Relaxed surfaces of YCu2Ge2 (I4/mmm)

Miller indices refer to the conventional cell with roughly a = 4.0 Å, c = 10.3 Å. A slab's termination, or an adsorbate's site, needn't be the most stable one. Unless it was free, the lattice is the bulk crystal's, which may come from another functional.

A (001) slab (12 Cu, 12 Ge and 6 Y atoms), relaxed in r2SCAN:
30
Lattice="4.0333 0 0 0 8.0667 0 0 0 30.6861" pbc="T T F"
Y 0 0.013 8.126
Ge 2.017 2.027 8.814
Ge 2.017 6.055 8.785
Cu 0 2.079 10.213
Cu 2.017 4.05 10.189
Cu 0 5.997 10.192
Cu 2.017 8.058 10.323
Ge 0 8.061 11.541
Ge 0 4.047 11.562
Y 2.017 2.026 12.735
Y 2.017 6.043 12.753
Ge 0 4.033 14.008
Ge 0 8.06 14.015
Cu 2.017 0.009 15.327
Cu 0 2.02 15.338
Cu 2.017 4.03 15.348
Cu 0 6.041 15.359
Ge 2.017 2.017 16.678
Ge 2.017 6.056 16.671
Y 0 0.007 17.933
Y 0 4.024 17.951
Ge 2.017 2.003 19.124
Ge 2.017 6.055 19.145
Cu 0 6.058 20.363
Cu 2.017 0.053 20.494
Cu 0 2 20.497
Cu 2.017 3.971 20.473
Ge 0 4.023 21.872
Ge 0 8.061 21.901
Y 2.017 6.037 22.56

A (103) slab (12 Cu, 12 Ge and 6 Y atoms), relaxed in r2SCAN:
30
Lattice="4.0333 0 0 -2.0167 7.9313 0 0 0 29.6446" pbc="T T F"
Cu 2.017 1.658 8.037
Ge 0 7.156 8.014
Ge 0 2.821 8.337
Y 2.017 5.069 8.509
Cu 0 0.323 8.753
Cu 0 6.457 10.414
Ge 0 4.041 10.534
Y 2.017 1.778 10.901
Ge 2.017 7.437 11.169
Cu 2.017 5.008 11.567
Cu 0 3.422 12.874
Ge 0 1.022 13.158
Y 0 6.654 13.543
Ge 2.017 4.319 13.873
Cu 2.017 1.903 14.141
Cu 0 0.354 15.504
Ge 2.017 5.87 15.772
Y 0 3.535 16.102
Ge 2.017 1.236 16.487
Cu 0 6.767 16.771
Cu 2.017 5.181 18.077
Ge 2.017 2.752 18.476
Y 0 0.48 18.744
Ge 0 6.148 19.11
Cu 0 3.732 19.231
Cu 2.017 1.935 20.891
Y 2.017 5.12 21.136
Ge 0 7.368 21.307
Cu 0 0.6 21.607
Ge 0 3.032 21.63

A (112) slab (12 Cu, 12 Ge and 6 Y atoms), relaxed in r2SCAN:
30
Lattice="5.704 0 0 0 5.8683 0 0 0 28.9544" pbc="T T F"
Ge 0 3.429 7.387
Y 2.852 4.43 8.344
Cu 1.288 1.692 8.421
Cu 4.416 1.692 8.421
Ge 0 5.531 8.637
Ge 2.852 2.021 10.153
Cu 1.363 0.169 10.664
Cu 4.341 0.169 10.664
Y 0 3.183 10.797
Ge 2.852 4.22 11.324
Ge 0 0.641 12.611
Y 2.852 1.708 13.235
Cu 1.435 4.664 13.244
Cu 4.269 4.664 13.244
Ge 0 2.79 13.812
Ge 2.852 5.112 15.143
Y 0 0.327 15.719
Cu 1.417 3.239 15.71
Cu 4.287 3.239 15.71
Ge 2.852 1.394 16.344
Ge 0 3.683 17.63
Y 2.852 4.72 18.158
Cu 1.489 1.865 18.29
Cu 4.215 1.865 18.29
Ge 0 0.013 18.802
Ge 2.852 2.372 20.317
Cu 1.564 0.342 20.533
Cu 4.14 0.342 20.533
Y 0 3.472 20.61
Ge 2.852 4.474 21.567

A (101) slab (16 Cu, 16 Ge and 8 Y atoms), relaxed in r2SCAN:
40
Lattice="4.0333 0 0 0 11.0219 0 0 0 30.3143" pbc="T T F"
Y 0 0.29 8.029
Ge 2.017 9.253 8.717
Cu 2.017 2.372 8.818
Ge 0 3.549 8.833
Cu 0 8.077 8.966
Ge 0 5.824 9.81
Ge 2.017 0.386 10.113
Cu 2.017 7.159 10.255
Cu 0 1.729 10.576
Y 2.017 4.054 11.386
Y 0 9.582 11.458
Cu 0 6.385 12.209
Cu 2.017 0.932 12.466
Ge 2.017 7.641 12.701
Ge 0 2.199 12.897
Ge 0 4.479 13.735
Ge 2.017 9.907 13.75
Cu 0 0.17 14.208
Cu 2.017 5.715 14.198
Y 0 8.015 15.086
Y 2.017 2.614 15.229
Cu 0 4.914 16.116
Cu 2.017 10.459 16.106
Ge 0 0.722 16.565
Ge 2.017 6.15 16.579
Ge 2.017 8.43 17.418
Ge 0 2.988 17.613
Cu 0 9.697 17.849
Cu 2.017 4.244 18.105
Y 2.017 1.047 18.856
Y 0 6.575 18.928
Cu 2.017 8.9 19.738
Cu 0 3.47 20.059
Ge 0 10.243 20.202
Ge 2.017 4.805 20.504
Cu 2.017 2.552 21.348
Ge 2.017 7.08 21.482
Cu 0 8.257 21.496
Ge 0 1.376 21.597
Y 2.017 10.339 22.285

A (215) slab (16 Cu, 16 Ge and 8 Y atoms), relaxed in r2SCAN:
40
Lattice="8.1837 0 0 -3.2141 7.5261 0 0 0 25.4596" pbc="T T F"
Ge 5.517 0.771 7.657
Cu 3.224 0.299 8.049
Ge 1.749 2.254 8.088
Y 2.051 5.185 8.185
Cu 4.116 2.595 8.464
Ge -0.76 5.757 8.913
Cu 5.123 5.284 9.18
Ge 3.79 7.261 9.318
Y -0.93 2.758 9.36
Cu 1.18 0.318 9.544
Cu 2.098 2.976 10.441
Ge 4.424 3.56 10.598
Y 4.255 0.449 10.778
Ge 0.728 4.957 10.819
Cu 3.102 5.572 11.042
Cu 7.355 0.5 11.609
Ge 1.47 1.168 11.861
Y -1.961 5.637 12.062
Ge 6.033 2.49 12.179
Cu 0.173 3.167 12.358
Cu 1.054 5.75 13.101
Ge 3.377 6.427 13.28
Y 3.187 3.28 13.398
Ge 2.97 0.223 13.599
Cu 5.269 0.891 13.85
Cu 6.308 3.345 14.417
Ge 0.498 3.96 14.64
Y 0.185 0.942 14.682
Ge 4.986 5.357 14.862
Cu -0.872 5.941 15.018
Cu 3.26 1.073 15.915
Ge 5.62 1.656 16.142
Y 2.156 6.159 16.1
Cu 4.287 3.633 16.28
Ge 1.987 3.16 16.546
Cu 5.294 6.322 16.996
Y -0.824 3.732 17.274
Cu 1.216 1.092 17.411
Ge -0.523 6.663 17.372
Ge 7.107 0.62 17.802

A (213) slab (28 Cu, 28 Ge and 14 Y atoms), relaxed in r2SCAN:
70
Lattice="9.0188 0 0 -1.8038 11.5972 0 0 0 26.4676" pbc="T T F"
Ge 2.82 1.465 7.642
Ge 1.999 7.333 7.8
Y -1.603 11.511 7.943
Cu 1.096 2.93 8.401
Cu 0.238 8.816 8.387
Ge 1.825 5.193 8.924
Cu 3.461 3.404 8.964
Cu 2.73 9.262 8.977
Ge 1.035 10.98 8.959
Ge 7.979 2.29 9.154
Ge 7.102 8.24 9.164
Y 5.365 0.849 9.343
Y 4.475 6.666 9.369
Cu 5.316 9.766 9.6
Cu 6.398 3.902 9.863
Cu -0.031 4.311 10.305
Ge 7.257 6.061 10.399
Cu -0.85 10.121 10.433
Ge 8.103 0.156 10.574
Y 1.791 1.607 10.917
Y 0.905 7.393 10.892
Ge 4.498 3.228 11.067
Ge 3.642 8.999 11.139
Cu 2.686 4.803 11.209
Cu 1.797 10.577 11.255
Cu 5.511 5.268 11.971
Cu 4.529 11.048 12.074
Ge 4.5 1.025 12.199
Ge 3.625 6.789 12.245
Y 7.232 2.499 12.443
Y 6.354 8.32 12.418
Ge 0.866 4.061 12.597
Cu 8.063 5.673 12.737
Ge -0.002 9.813 12.658
Cu 7.202 11.437 12.821
Cu 2.718 0.253 13.647
Cu 1.858 6.017 13.731
Ge 0.903 1.877 13.809
Ge 0.035 7.629 13.87
Y 3.567 3.37 14.05
Y 2.689 9.191 14.025
Ge 6.296 4.901 14.222
Ge 5.421 10.665 14.268
Cu 5.392 0.642 14.393
Cu 4.41 6.422 14.497
Cu 8.124 1.113 15.212
Ge 6.278 2.691 15.328
Cu 7.235 6.887 15.259
Ge 5.423 8.462 15.4
Y -0.003 4.297 15.576
Y -0.889 10.083 15.551
Ge 1.818 11.535 15.893
Cu 1.752 1.569 16.034
Ge 2.663 5.629 16.068
Cu 0.933 7.379 16.162
Cu 3.522 7.788 16.604
Cu 4.605 1.924 16.867
Y 5.445 5.024 17.099
Y 4.555 10.841 17.124
Ge 2.818 3.45 17.303
Ge 1.942 9.4 17.313
Ge 8.885 0.71 17.509
Cu 7.19 2.428 17.491
Ge -0.923 6.497 17.544
Cu 6.459 8.286 17.504
Cu 0.664 2.874 18.08
Cu -0.194 8.76 18.067
Y 2.505 0.179 18.524
Ge 7.922 4.357 18.667
Ge 7.1 10.225 18.825

A (102) slab (28 Cu, 28 Ge and 14 Y atoms), relaxed in r2SCAN:
70
Lattice="4.0333 0 0 0 26.0987 0 0 0 26.3964" pbc="T T F"
Y 2.017 5.437 8.024
Cu 2.017 2.088 8.076
Ge 0 3.317 8.089
Cu 2.017 14.988 8.092
Ge 0 16.198 8.309
Ge 2.017 25.78 8.424
Ge 2.017 12.612 8.458
Cu 0 0.904 9.021
Cu 0 13.816 9.101
Cu 0 7.264 9.435
Y 0 10.672 9.38
Y 0 23.818 9.379
Cu 0 20.372 9.644
Ge 2.017 8.425 9.679
Ge 2.017 21.561 9.752
Ge 0 17.994 9.948
Ge 0 4.953 10.083
Cu 2.017 19.168 10.671
Y 2.017 2.79 10.831
Cu 2.017 6.164 10.83
Cu 2.017 12.52 10.936
Y 2.017 15.87 10.87
Cu 2.017 25.61 10.918
Ge 0 0.603 11.521
Ge 2.017 10.172 11.574
Ge 0 13.633 11.586
Ge 2.017 23.277 11.598
Y 0 8.055 12.435
Cu 0 11.312 12.382
Cu 0 17.82 12.399
Y 0 21.14 12.428
Cu 0 24.411 12.398
Cu 0 4.766 12.499
Ge 0 2.449 13.179
Ge 2.017 5.905 13.217
Ge 0 15.515 13.239
Ge 2.017 18.938 13.157
Cu 2.017 3.589 13.898
Y 2.017 0.299 13.961
Cu 2.017 10.042 13.999
Y 2.017 13.313 13.968
Cu 2.017 16.633 13.997
Cu 2.017 23.141 14.014
Ge 0 11.175 14.798
Ge 2.017 20.82 14.811
Ge 0 24.281 14.822
Ge 2.017 7.751 14.875
Cu 0 8.842 15.478
Y 0 18.583 15.526
Cu 0 21.933 15.46
Cu 0 2.191 15.566
Y 0 5.564 15.566
Cu 0 15.285 15.725
Ge 2.017 3.402 16.314
Ge 2.017 16.459 16.449
Ge 0 12.892 16.644
Ge 0 26.028 16.718
Cu 2.017 14.081 16.752
Cu 2.017 1.09 16.962
Y 2.017 10.635 17.018
Y 2.017 23.781 17.016
Cu 2.017 20.637 17.295
Cu 2.017 7.45 17.376
Ge 0 21.841 17.938
Ge 0 8.673 17.972
Ge 2.017 18.255 18.088
Ge 2.017 5.037 18.307
Cu 0 6.267 18.321
Cu 0 19.464 18.305
Y 0 2.917 18.372

A (213) slab (14 Cu, 14 Ge and 7 Y atoms), relaxed in r2SCAN with the first 13 atoms held:
35
Lattice="5.8683 0 0 1.3861 8.9117 0 0 0 26.242" pbc="T T F"
Ge 3.411 4.946 11.066
Cu 1.548 3.41 11.24
Cu 1.548 6.148 12.037
Ge 5.554 4.613 12.21
Y 4.482 7.517 12.436
Ge 2.025 1.511 12.662
Cu 1.548 8.886 12.835
Cu 6.03 2.713 13.633
Ge 4.168 1.177 13.806
Y 3.096 4.082 14.031
Ge 2.025 6.987 14.257
Cu 6.03 5.451 14.43
Cu 6.03 8.189 15.228
Ge 4.858 2.968 7.655
Y 0.063 0.182 7.95
Cu 3.112 1.519 8.391
Ge 1.104 2.684 8.928
Cu 3.091 4.059 8.9
Ge 4.729 8.207 9.107
Y 5.864 5.416 9.34
Cu 2.878 6.782 9.63
Cu 1.612 0.672 10.416
Ge 6.902 8.035 10.58
Y 4.564 2.029 10.91
Ge 4.177 6.664 15.381
Y 1.643 0.695 15.594
Ge 0.642 3.536 15.948
Cu 4.591 2.018 16.101
Cu 4.567 4.723 16.659
Y 1.721 6.117 17.114
Ge 2.758 3.286 17.229
Ge 5.242 0.059 17.501
Cu 4.666 7.554 17.49
Cu 3.121 1.089 18.054
Ge 2.811 8.441 18.678

A (113) slab (40 Cu, 40 Ge and 20 Y atoms), relaxed in r2SCAN:
100
Lattice="11.408 0 0 2.852 13.3574 0 0 0 26.2505" pbc="T T F"
Ge 2.816 4.865 7.704
Ge 8.588 4.87 7.705
Y 11.41 0.196 7.943
Ge 2.755 0.823 8.341
Ge 8.654 0.828 8.345
Cu 1.5 2.923 8.374
Cu 9.906 2.93 8.372
Cu 3.981 2.923 8.487
Cu 7.427 2.926 8.49
Y 5.706 5.654 8.803
Ge 2.858 10.725 8.772
Ge 8.548 10.664 8.845
Y 11.409 5.677 8.85
Ge 2.869 6.714 9.307
Ge 8.542 6.698 9.333
Cu 4.132 8.789 9.467
Cu 7.27 8.753 9.505
Cu 9.797 8.76 9.519
Cu 13.031 8.796 9.483
Y 5.717 11.581 9.848
Y 11.396 11.591 9.845
Ge 5.703 2.956 10.109
Ge 11.407 2.984 10.2
Cu 7.208 1.049 10.303
Cu 4.2 1.05 10.303
Cu 1.424 1.05 10.461
Cu 9.984 1.051 10.465
Ge 8.554 12.499 10.461
Ge 2.853 12.422 10.644
Y 2.835 3.982 10.992
Y 8.572 3.988 10.999
Ge 5.688 8.761 11.234
Ge 11.425 8.796 11.209
Cu 4.197 6.833 11.406
Cu 7.19 6.83 11.413
Cu 1.515 6.886 11.363
Cu 9.917 6.881 11.376
Ge 5.697 4.903 11.677
Ge 11.418 4.986 11.754
Y 2.858 9.778 12.138
Y 8.549 9.785 12.156
Ge 2.858 1.17 12.343
Ge 8.548 1.164 12.347
Cu 7.191 12.628 12.486
Cu 9.912 12.624 12.494
Cu 4.257 12.606 12.594
Cu 12.862 12.6 12.597
Ge 5.733 10.698 12.825
Ge 11.38 10.698 12.834
Y 5.703 2.105 13.08
Y 11.409 2.118 13.171
Ge 2.823 6.883 13.425
Ge 8.584 6.882 13.417
Cu 4.299 4.975 13.656
Cu 7.102 4.98 13.653
Cu 1.365 4.953 13.765
Cu 10.052 4.956 13.756
Ge 2.846 3.054 13.907
Ge 8.564 3.059 13.904
Y 5.698 7.803 14.113
Y 11.415 7.796 14.095
Ge 8.546 12.594 14.497
Ge 2.859 12.677 14.574
Cu 4.359 10.747 14.845
Cu 12.774 10.75 14.837
Cu 7.041 10.695 14.888
Cu 10.047 10.699 14.875
Ge 2.868 8.819 15.016
Ge 8.539 8.785 15.042
Y 2.869 0.241 15.258
Y 8.54 0.235 15.252
Ge 5.703 5.158 15.606
Cu 4.28 3.173 15.79
Cu 7.128 3.172 15.785
Ge 11.41 5.081 15.79
Cu 1.504 3.173 15.948
Cu 9.904 3.174 15.947
Ge 5.705 1.239 16.05
Ge 11.409 1.267 16.142
Y 2.839 6 16.402
Y 8.568 5.989 16.405
Cu 10.167 8.82 16.732
Cu 12.694 8.828 16.745
Cu 4.424 8.791 16.783
Cu 6.933 8.785 16.767
Ge 5.687 10.867 16.943
Ge 11.422 10.882 16.917
Ge 11.416 6.917 17.405
Y 2.85 11.926 17.448
Y 8.555 11.904 17.4
Ge 5.698 6.856 17.478
Cu 1.723 1.3 17.763
Cu 9.685 1.297 17.761
Cu 4.204 1.3 17.876
Cu 7.206 1.293 17.879
Ge 2.949 3.4 17.91
Ge 8.458 3.396 17.906
Y 5.702 4.027 18.308
Ge 5.74 12.716 18.546
Ge 11.376 12.711 18.545

A (101) slab (8 Cu, 8 Ge and 4 Y atoms), relaxed in r2SCAN with the first 8 atoms held:
20
Lattice="4.0333 0 0 -2.0167 5.5109 0 0 0 29.3759" pbc="T T F"
Ge 0 2.156 11.893
Ge 0 4.438 12.791
Cu 0 0.173 13.28
Y 2.017 2.559 14.219
Cu 0 4.946 15.157
Ge 0 0.68 15.647
Ge 0 2.962 16.544
Cu 2.017 4.208 17.034
Cu 2.017 2.495 8.045
Ge 0 3.688 7.962
Ge 2.017 0.342 9.047
Cu 0 1.671 9.468
Y 2.017 4.074 10.505
Cu 2.017 0.914 11.419
Y 2.017 1.092 17.955
Cu 0 3.392 18.934
Ge 2.017 4.804 19.361
Cu 2.017 2.767 20.624
Ge 0 1.558 20.754
Y 0 5.019 21.424

A (110) slab (20 Cu, 20 Ge and 10 Y atoms), relaxed in r2SCAN:
50
Lattice="5.704 0 0 0 10.2574 0 0 0 29.56" pbc="T T F"
Ge 0 3.908 7.593
Ge 0 6.35 7.593
Y 2.852 5.129 7.836
Cu 1.424 2.705 9.09
Cu 4.28 2.705 9.09
Cu 1.424 7.553 9.09
Cu 4.28 7.553 9.09
Ge 0 1.217 10.304
Ge 0 9.041 10.304
Y 2.852 0 10.518
Ge 2.852 3.88 10.565
Y 0 5.129 10.61
Ge 2.852 6.377 10.565
Cu 1.345 2.526 11.922
Cu 4.359 2.526 11.922
Cu 1.345 7.731 11.922
Cu 4.359 7.731 11.922
Y 0 0 13.306
Ge 2.852 1.231 13.293
Ge 2.852 9.026 13.293
Ge 0 3.899 13.402
Y 2.852 5.129 13.412
Ge 0 6.358 13.402
Cu 1.475 2.564 14.78
Cu 4.229 2.564 14.78
Cu 1.475 7.693 14.78
Cu 4.229 7.693 14.78
Y 2.852 0 16.148
Ge 0 1.229 16.158
Ge 0 9.028 16.158
Ge 2.852 3.897 16.267
Y 0 5.129 16.254
Ge 2.852 6.36 16.267
Cu 1.345 2.602 17.638
Cu 4.359 2.602 17.638
Cu 1.345 7.655 17.638
Cu 4.359 7.655 17.638
Y 0 0 18.95
Ge 2.852 1.249 18.995
Y 2.852 5.129 19.042
Ge 2.852 9.009 18.995
Ge 0 3.912 19.256
Ge 0 6.345 19.256
Cu 1.424 2.424 20.47
Cu 4.28 2.424 20.47
Cu 1.424 7.833 20.47
Cu 4.28 7.833 20.47
Y 2.852 0 21.724
Ge 0 1.221 21.967
Ge 0 9.036 21.967

A (314) slab (18 Cu, 18 Ge and 9 Y atoms), relaxed in r2SCAN:
45
Lattice="5.8683 0 0 2.7721 12.4496 0 0 0 25.5779" pbc="T T F"
Ge 4.783 3.127 7.659
Cu 3.093 1.519 8.048
Y 7.327 8.95 8.509
Ge 6.269 11.667 8.47
Ge 0.985 2.451 8.74
Cu 2.913 3.926 8.916
Cu 4.477 10.247 9.132
Y 5.86 5.174 9.502
Ge 4.728 7.948 9.544
Cu 1.643 0.313 9.787
Cu 2.867 6.477 9.908
Ge 8.332 11.303 9.866
Y 4.554 1.613 10.569
Ge 6.872 7.588 10.989
Cu 2.98 9.104 10.99
Cu 1.526 2.928 11.116
Ge 3.376 4.493 11.157
Y 5.94 10.461 11.664
Ge 2.048 0.825 12.166
Cu 2.903 11.795 12.228
Ge 5.544 4.004 12.286
Cu 1.532 5.594 12.283
Y 4.482 6.842 12.789
Cu 7.433 8.09 13.295
Ge 3.421 9.68 13.292
Ge 4.144 0.409 13.412
Cu 6.061 1.889 13.35
Y 3.025 3.223 13.914
Ge 5.589 9.191 14.42
Cu 7.438 10.757 14.462
Cu 5.984 4.58 14.588
Ge 2.093 6.096 14.589
Y 4.41 12.071 15.009
Ge 0.633 2.381 15.712
Cu 6.097 7.207 15.67
Cu 4.55 0.922 15.791
Ge 4.237 5.736 16.034
Y 3.104 8.51 16.076
Cu 4.487 3.438 16.446
Cu 6.051 9.758 16.662
Ge 7.979 11.233 16.838
Ge 2.695 2.017 17.108
Y 1.637 4.734 17.069
Cu 5.872 12.165 17.53
Ge 4.182 10.557 17.919
